Relaxed surfaces of Sr4Nd4AlGa3O16 (P1)

Miller indices refer to the conventional cell with roughly a = 12.4 Å, b = 5.4 Å, c = 5.4 Å, alpha = 90.0°, beta = 90.0°, gamma = 90.0°. A slab's termination, or an adsorbate's site, needn't be the most stable one. Unless it was free, the lattice is the bulk crystal's, which may come from another functional.

A (010) slab (3 Al, 9 Ga, 12 Nd, 48 O and 12 Sr atoms), relaxed in r2SCAN+rVV10 with the first 32 atoms held:
84
Lattice="5.4063 0 0 0.0016 12.4462 0 0 0 31.8534" pbc="T T F"
O 2.733 3.075 13.236
O 0.043 9.139 13.161
O 2.712 9.291 13.189
O 0.001 2.96 13.257
O 4.118 5.085 14.356
Nd 4.127 11.091 14.478
O 1.186 11.52 14.455
O 3.916 0.994 14.649
Nd 1.405 1.404 14.634
Al 4.065 3.168 14.562
Sr 1.352 4.904 14.551
Sr 4.06 7.507 14.564
Ga 1.368 9.283 14.55
O 1.428 7.292 14.789
O 5.378 3.146 15.892
O 2.759 3.26 15.912
O 0.004 9.377 15.901
O 2.743 9.527 15.877
O 1.409 1.094 17.063
O 3.882 7.144 17.171
Nd 1.424 7.596 17.189
Sr 4.053 1.32 17.263
Ga 1.358 3.077 17.279
Nd 4.107 4.819 17.347
Ga 4.069 9.39 17.266
Sr 1.352 11.147 17.283
O 1.202 5.257 17.363
O 4.128 11.377 17.506
O 0.038 9.138 18.59
O 2.706 9.29 18.617
O 5.403 2.959 18.686
O 2.728 3.074 18.665
O 3.071 9.564 8.027
O 0.258 2.883 8.156
Sr 1.333 4.899 9.119
Sr 4.047 7.469 9.078
Ga 1.557 9.379 9.109
O 4.053 4.982 9.23
O 1.088 11.378 9.161
O 3.846 1.083 9.274
Nd 1.362 1.309 9.324
Al 4.258 3.101 9.266
O 1.384 7.399 9.261
Nd 4.082 11.129 9.319
O 5.35 9.297 10.338
O 2.656 3.141 10.356
O 2.658 9.442 10.629
O 5.317 3.11 10.699
O 3.986 7.186 11.733
Nd 1.385 7.609 11.716
O 1.405 1.061 11.763
Ga 4.083 9.281 11.84
Sr 4.033 1.309 11.917
Ga 1.363 3.059 11.884
Nd 4.015 4.823 11.858
O 1.379 5.246 11.877
Sr 1.33 11.108 11.905
O 4.142 11.325 11.972
Sr 1.327 4.872 19.93
O 4.114 5.056 19.866
Sr 4.034 7.522 19.936
Al 4.065 3.068 19.972
Ga 1.356 9.271 19.97
Nd 3.984 11.084 19.987
O 1.419 11.493 19.955
O 4.013 1.022 20.066
Nd 1.359 1.408 20.081
O 1.394 7.269 20.12
O 5.306 9.383 21.129
O 2.705 3.18 21.174
O 5.34 3.088 21.382
O 2.616 9.367 21.49
Nd 4.092 4.879 22.482
Nd 1.378 7.512 22.526
O 1.343 1.206 22.555
O 1.097 5.124 22.645
O 3.827 7.238 22.57
O 4.019 11.296 22.61
Sr 4.054 1.292 22.721
Ga 1.565 3.155 22.678
Ga 4.236 9.347 22.664
Sr 1.328 11.153 22.702
O 3.073 3.337 23.78
O 0.324 9.11 23.751

A (010) slab (3 Al, 9 Ga, 12 Nd, 48 O and 12 Sr atoms), relaxed in r2SCAN+rVV10 with the first 32 atoms held:
84
Lattice="5.4063 0 0 0.0016 12.4462 0 0 0 31.8743" pbc="T T F"
O 2.733 3.075 13.236
O 0.043 9.139 13.161
O 2.712 9.291 13.189
O 0.001 2.96 13.257
O 4.118 5.085 14.356
Nd 4.127 11.091 14.478
O 1.186 11.52 14.455
O 3.916 0.994 14.649
Nd 1.405 1.404 14.634
Al 4.065 3.168 14.562
Sr 1.352 4.904 14.551
Sr 4.06 7.507 14.564
Ga 1.368 9.283 14.55
O 1.428 7.292 14.789
O 5.378 3.146 15.892
O 2.759 3.26 15.912
O 0.004 9.377 15.901
O 2.743 9.527 15.877
O 1.409 1.094 17.063
O 3.882 7.144 17.171
Nd 1.424 7.596 17.189
Sr 4.053 1.32 17.263
Ga 1.358 3.077 17.279
Nd 4.107 4.819 17.347
Ga 4.069 9.39 17.266
Sr 1.352 11.147 17.283
O 1.202 5.257 17.363
O 4.128 11.377 17.506
O 0.038 9.138 18.59
O 2.706 9.29 18.617
O 5.403 2.959 18.686
O 2.728 3.074 18.665
O 3.106 9.477 7.963
O 2.595 2.974 8.1
Sr 1.346 4.929 9.122
Sr 4.082 7.498 9.102
Ga 1.608 9.359 9.063
O 1.116 11.296 9.068
Nd 1.542 1.266 9.243
Al 3.86 3.33 9.267
O 4.134 5.112 9.283
O 1.4 7.403 9.255
Nd 4.159 11.023 9.272
O 3.763 0.771 9.469
O 0.034 2.978 10.122
O 5.398 9.258 10.419
O 2.695 9.448 10.603
O 2.782 3.267 10.677
O 1.387 1.097 11.702
Nd 1.4 7.632 11.718
O 3.883 7.175 11.786
Sr 4.074 1.296 11.862
Ga 1.353 3.052 11.871
Nd 4.112 4.868 11.923
O 1.141 5.214 11.854
Ga 4.086 9.309 11.86
Sr 1.352 11.122 11.887
O 4.162 11.317 12.039
Sr 1.362 4.869 19.935
O 4.064 5.064 19.866
Sr 4.05 7.533 19.942
Al 4.054 3.066 19.971
Ga 1.362 9.276 19.971
Nd 3.983 11.092 19.983
O 1.441 11.505 19.958
O 3.996 1.026 20.066
Nd 1.395 1.421 20.088
O 1.379 7.271 20.14
O 5.32 9.427 21.125
O 5.396 3.156 21.182
O 2.761 3.115 21.362
O 2.632 9.352 21.492
Nd 3.971 4.877 22.469
Nd 1.419 7.527 22.532
O 1.354 1.232 22.584
O 3.939 7.265 22.564
O 4.018 11.294 22.627
Sr 4.017 1.296 22.727
Ga 1.084 3.162 22.709
O 1.54 5.108 22.659
Ga 4.275 9.349 22.672
Sr 1.343 11.164 22.703
O 4.963 3.339 23.788
O 0.379 9.134 23.751
